Relaxed structures from a DFT study of gaseous FeCpH(CO)2; name: dicarbonyl(cyclopentadienyl)hydridoiron

They can include metastable forms and fragments. An ion may have rearranged or come apart. Learned potentials proposed many of the starting structures.

The neutral form of FeCpH(CO)2 (7 C, 1 Fe, 6 H and 2 O atoms, singlet), relaxed in ωB97X-D3(BJ):
16
pbc="F F F"
Fe -0.167 0.599 -0.199
C 0.885 -0.619 1.15
C -0.475 -1.003 1.121
C -0.802 -1.386 -0.225
C 0.373 -1.251 -1.014
C 1.414 -0.761 -0.179
H 1.432 -0.26 2.021
H -1.162 -0.994 1.967
H -1.773 -1.733 -0.576
H 0.452 -1.449 -2.082
H 2.435 -0.542 -0.489
H -0.293 1.049 -1.608
C 0.775 2.079 -0.021
O 1.412 3.027 0.063
C -1.736 1.381 -0.012
O -2.769 1.864 0.084

The cation of FeCpH(CO)2 (7 C, 1 Fe, 6 H and 2 O atoms, charge +1, doublet), relaxed in ωB97X-D3(BJ):
16
pbc="F F F"
Fe -0.18 0.64 0.011
C 0.911 -0.697 1.193
C -0.455 -1.08 1.169
C -0.815 -1.34 -0.193
C 0.338 -1.141 -1.009
C 1.399 -0.72 -0.155
H 1.491 -0.417 2.074
H -1.124 -1.15 2.028
H -1.799 -1.652 -0.547
H 0.395 -1.279 -2.088
H 2.412 -0.47 -0.473
H -0.253 1.001 -1.427
C 0.91 2.147 -0.058
O 1.593 3.036 -0.157
C -1.891 1.359 -0.116
O -2.933 1.763 -0.252

The anion of FeCpH(CO)2 (7 C, 1 Fe, 6 H and 2 O atoms, charge -1, doublet), relaxed in ωB97X-D3(BJ):
16
pbc="F F F"
Fe -0.136 0.343 -0.711
C -0.485 0.128 1.57
C -0.945 -1.073 0.981
C 0.16 -1.667 0.3
C 1.323 -0.895 0.566
C 0.912 0.252 1.299
H -1.094 0.852 2.114
H -1.976 -1.425 0.957
H 0.128 -2.592 -0.277
H 2.324 -1.088 0.18
H 1.557 1.066 1.632
H -0.325 -0.335 -2.046
C 1.016 1.346 -1.601
O 1.704 2.029 -2.249
C -1.645 1.218 -1.127
O -2.518 1.839 -1.588
